Relaxed structures from a DFT study of As on Si's site next to Sn on Si's site in SiO2 (P3221)

They can include metastable forms, forms that only their symmetry keeps from distorting, and reference structures, such as a clean host or a free molecule. Many lattices were held, and may come from another functional. Learned potentials proposed many of the starting structures, and made any amorphous part.

A supercell with the defect (1 As, 96 O, 46 Si and 1 Sn atoms, charge +1), relaxed in r2SCAN:
144
Lattice="-12.2981 4.2602 0 -2.4596 -12.7805 0 7.3788 4.2602 10.8321" pbc="T T T"
Si -10.996 -1.988 0.012
Si -1.187 -2.035 0.006
Si -6.1 -1.948 0.001
Si -8.537 2.27 0.016
As -13.422 -6.292 0.052
Si -3.688 -6.051 0.089
O -4.543 -10.367 0.583
O -11.845 -6.095 0.583
O -2.149 -6.003 0.576
O -7.023 -5.944 0.628
O -12.013 2.472 0.626
O -7.066 2.489 0.638
O -9.546 -1.737 0.663
O -4.639 -1.732 0.654
O -4.581 1.737 1.132
O -9.44 -6.824 1.155
O -12.012 -2.497 1.164
O -7.087 -2.503 1.157
O -2.188 -2.507 1.186
O -9.539 1.76 1.175
O -2.093 -11.171 1.287
O -4.569 -6.546 1.345
Si -3.64 -10.831 1.834
Si -10.875 -6.628 1.834
Si -1.181 -6.504 1.783
Si -8.537 -2.253 1.818
Si -3.655 -2.265 1.822
Si -11.012 1.977 1.798
Si -6.04 1.985 1.789
Si -6.092 -6.426 1.859
O -11.51 -7.977 2.419
O -6.604 -7.854 2.394
O -1.712 -7.894 2.415
O 0.767 -3.667 2.434
O -9.071 -3.641 2.449
O -4.207 -3.638 2.466
O -6.576 0.621 2.464
O -1.674 0.563 2.453
O -3.542 -9.674 2.94
O -10.886 -5.479 2.947
O -5.953 3.115 2.943
O -1.137 -5.39 2.954
O -3.564 -1.163 3.008
O 1.336 -1.156 2.961
O -8.454 -1.137 2.985
O -6.135 -5.349 3.06
Si -7.5 -8.497 3.575
Si -2.623 -8.51 3.602
Si -10.003 -4.287 3.597
Si -0.166 -4.276 3.606
Si -7.525 0.014 3.627
Si -2.61 -0.031 3.641
Si -10.022 4.242 3.603
Si -5.128 -4.235 3.658
O -8.462 -7.382 4.239
O -3.567 -7.379 4.248
O -11.029 -3.195 4.19
O -3.502 1.167 4.243
O 1.362 1.168 4.199
O -6.038 -3.081 4.312
O -1.059 -3.119 4.285
O -8.463 1.165 4.27
O 0.783 -4.928 4.741
O -4.037 3.702 4.702
O -1.682 -9.134 4.757
O -9.082 -4.886 4.781
O -4.172 -4.878 4.795
O -6.605 -0.587 4.815
O -1.655 -0.623 4.801
O -9.105 3.657 4.791
Si -8.542 -6.27 5.415
Si -3.63 -6.263 5.419
Si 1.271 -6.333 5.355
Si -1.108 -1.998 5.447
Si -8.504 2.302 5.419
Si -3.519 2.33 5.367
Si 1.315 2.264 5.395
Si -6.081 -1.961 5.469
O -9.521 -1.929 5.923
O -2.057 2.536 6.008
O 2.789 2.482 6.009
O -7.018 2.606 5.979
O -7.083 -6.015 6.058
O -2.167 -6.023 6.056
O 0.362 -1.758 6.079
O -4.605 -1.749 6.087
O -4.624 -6.783 6.587
O 0.301 -6.789 6.562
O -2.118 -2.485 6.616
O 0.348 1.753 6.587
O -4.518 1.897 6.554
O -7.074 5.984 6.58
O -7.069 -2.464 6.661
O 2.858 -2.457 6.659
Si -8.61 -2.447 7.15
Si -6.007 2.062 7.118
Si -6.089 -6.545 7.214
Si -1.151 -6.521 7.213
Si -3.586 -2.248 7.234
Si 3.751 1.949 7.197
Si -1.116 2.011 7.219
Si 1.361 -2.233 7.264
O -6.476 0.582 7.586
O -9.095 -3.87 7.735
O 3.208 0.562 7.819
O -1.676 -7.892 7.877
O 0.872 -3.651 7.858
O -4.115 -3.636 7.883
O -1.683 0.635 7.85
O -4.184 4.868 7.857
O 3.51 -5.698 8.412
O -5.998 -5.421 8.386
O -1.047 -5.385 8.36
O -3.546 -1.142 8.413
O 3.771 3.018 8.413
O -6.023 3.066 8.389
O -1.075 3.123 8.394
O 1.367 -1.132 8.453
Sn 4.545 -4.183 8.91
Si 2.283 -8.615 8.986
Si -5.043 -4.299 9.007
Si -0.082 -4.269 9.009
Si -2.599 0.015 9.03
Si 2.269 0.073 9.044
Si -5.104 4.237 9.029
Si -0.169 4.293 9.038
O 1.391 -7.422 9.61
O -6.08 -3.118 9.591
O 1.325 1.26 9.599
O -1.117 5.463 9.635
O -0.997 -3.106 9.654
O 3.463 -2.854 9.717
O -3.541 1.145 9.686
O -6.061 5.359 9.68
O 0.848 -4.912 10.166
O -4.172 -4.838 10.249
O -1.675 -0.622 10.196
O -4.15 3.646 10.191
O 5.694 3.61 10.171
O 3.19 -0.385 10.307
O 0.735 3.719 10.251
O -6.578 -0.524 10.412
Si 1.342 -6.315 10.784
Si -1.086 -1.989 10.812
